Relaxed structures from a DFT study of interstitial H in Ge (Fd-3m); at the measured lattice

They can include metastable forms, forms that only their symmetry keeps from distorting, and reference structures, such as a clean host or a free molecule. Many lattices were held, and may come from another functional. Learned potentials proposed many of the starting structures, and made any amorphous part.

A supercell with the defect (216 Ge and 1 H atoms, charge -1), relaxed in r2SCAN:
217
Lattice="-16.9712 0.0001 0 -0.0001 16.9732 0 0 0 -16.9735" pbc="T T T"
Ge -16.256 0.7 -16.3
Ge -10.606 0.714 -16.269
Ge -4.952 0.699 -16.269
Ge -7.781 3.538 -16.266
Ge -2.129 3.544 -16.3
Ge -10.623 6.361 -16.262
Ge -4.941 6.362 -16.263
Ge -13.44 9.178 -16.262
Ge -7.785 9.188 -16.265
Ge -2.115 9.195 -16.269
Ge -16.263 12.021 -16.266
Ge -10.613 12.016 -16.265
Ge -4.953 12.019 -16.266
Ge -7.783 14.849 -16.266
Ge -2.13 14.849 -16.269
Ge -13.439 14.861 -16.263
Ge -13.484 3.579 -16.218
Ge -16.222 6.317 -16.218
Ge -12.026 2.137 -14.874
Ge -6.361 2.124 -14.857
Ge -0.752 2.076 -14.934
Ge -3.523 4.949 -14.85
Ge -9.198 4.951 -14.852
Ge -6.362 7.779 -14.855
Ge -0.692 7.775 -14.874
Ge -14.849 10.603 -14.852
Ge -9.204 10.597 -14.851
Ge -3.533 10.607 -14.854
Ge -12.022 13.439 -14.855
Ge -6.377 13.425 -14.852
Ge -0.705 13.441 -14.858
Ge -9.194 16.269 -14.854
Ge -12.04 7.761 -14.838
Ge -3.552 16.249 -14.849
Ge -14.852 16.279 -14.85
Ge -15.006 4.795 -14.696
Ge -2.135 0.693 -13.457
Ge -13.484 6.317 -13.48
Ge -13.402 0.7 -13.445
Ge -7.777 0.708 -13.439
Ge -10.617 3.536 -13.437
Ge -4.949 3.535 -13.437
Ge -7.781 6.364 -13.439
Ge -2.129 6.399 -13.445
Ge -16.264 9.184 -13.437
Ge -10.619 9.182 -13.439
Ge -4.962 9.203 -13.437
Ge -13.436 12.021 -13.439
Ge -7.791 12.011 -13.439
Ge -2.121 12.024 -13.439
Ge -10.599 14.84 -13.436
Ge -4.965 14.837 -13.443
Ge -16.265 14.852 -13.437
Ge -16.587 3.214 -13.115
H -0.576 2.253 -12.155
Ge -14.769 2.077 -11.978
Ge -9.192 2.127 -12.028
Ge -3.522 2.129 -12.03
Ge -12.026 4.973 -12.038
Ge -6.36 4.956 -12.025
Ge -0.752 5.033 -11.978
Ge -14.828 7.776 -12.038
Ge -9.189 7.786 -12.026
Ge -3.547 7.793 -12.024
Ge -12.015 10.612 -12.026
Ge -6.367 10.618 -12.023
Ge -0.702 10.609 -12.028
Ge -14.844 13.441 -12.025
Ge -9.184 13.434 -12.023
Ge -3.533 13.443 -12.026
Ge -12.008 16.255 -12.024
Ge -6.359 16.269 -12.026
Ge -0.699 16.279 -12.031
Ge -16.244 0.694 -10.595
Ge -10.604 0.708 -10.609
Ge -4.943 0.717 -10.619
Ge -13.402 3.544 -10.601
Ge -7.777 3.537 -10.61
Ge -2.135 3.556 -10.595
Ge -16.256 6.399 -10.601
Ge -10.606 6.367 -10.615
Ge -4.952 6.367 -10.6
Ge -13.433 9.196 -10.615
Ge -7.779 9.198 -10.608
Ge -2.121 9.197 -10.609
Ge -16.263 12.024 -10.609
Ge -10.603 12.022 -10.608
Ge -4.947 12.027 -10.609
Ge -13.433 14.85 -10.6
Ge -7.775 14.855 -10.609
Ge -2.111 14.859 -10.619
Ge -12.008 2.123 -9.182
Ge -6.358 2.125 -9.197
Ge -0.699 2.129 -9.208
Ge -14.852 4.949 -9.207
Ge -3.552 4.948 -9.178
Ge -9.194 4.953 -9.197
Ge -12.019 7.782 -9.2
Ge -6.368 7.783 -9.194
Ge -0.706 7.793 -9.182
Ge -14.848 10.608 -9.197
Ge -9.191 10.61 -9.193
Ge -3.535 10.61 -9.195
Ge -12.018 13.434 -9.194
Ge -6.359 13.443 -9.196
Ge -0.704 13.443 -9.196
Ge -14.852 16.25 -9.178
Ge -9.191 16.267 -9.195
Ge -3.526 16.276 -9.204
Ge -13.433 0.699 -7.778
Ge -7.775 0.708 -7.783
Ge -2.111 0.717 -7.787
Ge -16.264 3.536 -7.78
Ge -10.598 3.535 -7.768
Ge -4.965 3.541 -7.765
Ge -13.439 6.362 -7.789
Ge -7.782 6.364 -7.777
Ge -2.13 6.367 -7.778
Ge -16.265 9.203 -7.768
Ge -10.609 9.192 -7.778
Ge -4.951 9.194 -7.779
Ge -13.436 12.019 -7.777
Ge -7.777 12.025 -7.78
Ge -2.121 12.026 -7.782
Ge -16.259 14.837 -7.765
Ge -10.607 14.851 -7.779
Ge -4.942 14.86 -7.788
Ge -14.844 2.124 -6.369
Ge -9.184 2.121 -6.362
Ge -3.533 2.125 -6.371
Ge -12.022 4.954 -6.367
Ge -6.377 4.951 -6.353
Ge -0.705 4.956 -6.369
Ge -14.847 7.779 -6.367
Ge -9.196 7.778 -6.362
Ge -3.536 7.783 -6.362
Ge -12.022 10.605 -6.362
Ge -6.364 10.609 -6.365
Ge -0.708 10.617 -6.362
Ge -14.85 13.425 -6.353
Ge -9.192 13.438 -6.365
Ge -3.534 13.443 -6.371
Ge -12.018 16.266 -6.361
Ge -6.359 16.268 -6.371
Ge -0.704 16.269 -6.371
Ge -16.263 0.708 -4.952
Ge -4.947 0.708 -4.955
Ge -2.12 3.537 -4.952
Ge -4.95 12.025 -4.953
Ge -7.777 14.852 -4.953
Ge -2.121 14.854 -4.955
Ge -10.603 0.707 -4.95
Ge -13.436 3.538 -4.948
Ge -7.79 3.537 -4.939
Ge -16.262 6.365 -4.948
Ge -10.613 6.364 -4.944
Ge -4.953 6.364 -4.947
Ge -13.436 9.188 -4.944
Ge -7.781 9.192 -4.948
Ge -2.123 9.198 -4.95
Ge -16.263 12.011 -4.939
Ge -10.609 12.02 -4.948
Ge -13.436 14.849 -4.947
Ge -12.015 2.125 -3.539
Ge -6.367 2.121 -3.546
Ge -0.702 2.127 -3.537
Ge -9.204 4.949 -3.525
Ge -14.849 4.951 -3.531
Ge -3.533 4.952 -3.535
Ge -12.028 7.773 -3.527
Ge -6.367 7.778 -3.533
Ge -0.704 7.786 -3.539
Ge -14.851 10.597 -3.525
Ge -9.196 10.605 -3.533
Ge -3.537 10.61 -3.537
Ge -12.022 13.435 -3.533
Ge -6.364 13.437 -3.537
Ge -0.708 13.434 -3.545
Ge -14.848 16.269 -3.535
Ge -9.192 16.265 -3.537
Ge -3.535 16.267 -3.539
Ge -13.433 0.714 -2.123
Ge -7.779 0.707 -2.126
Ge -2.121 0.708 -2.125
Ge -16.264 3.536 -2.112
Ge -10.619 3.538 -2.11
Ge -4.962 3.535 -2.131
Ge -13.44 6.361 -2.106
Ge -7.785 6.364 -2.116
Ge -2.115 6.367 -2.123
Ge -16.262 9.182 -2.11
Ge -10.613 9.188 -2.116
Ge -4.952 9.191 -2.12
Ge -13.437 12.016 -2.116
Ge -7.781 12.02 -2.12
Ge -2.122 12.022 -2.126
Ge -16.265 14.84 -2.13
Ge -10.609 14.85 -2.12
Ge -4.951 14.851 -2.122
Ge -14.828 2.137 -0.703
Ge -9.189 2.125 -0.714
Ge -3.547 2.123 -0.721
Ge -12.04 4.937 -0.689
Ge -6.362 4.954 -0.706
Ge -0.692 4.973 -0.703
Ge -14.863 7.761 -0.689
Ge -9.202 7.773 -0.701
Ge -3.53 7.782 -0.709
Ge -12.028 10.599 -0.701
Ge -6.367 10.605 -0.706
Ge -0.704 10.612 -0.714
Ge -14.847 13.439 -0.706
Ge -9.196 13.435 -0.706
Ge -3.536 13.433 -0.711
Ge -12.019 16.272 -0.709
Ge -6.368 16.266 -0.711
Ge -0.706 16.254 -0.72
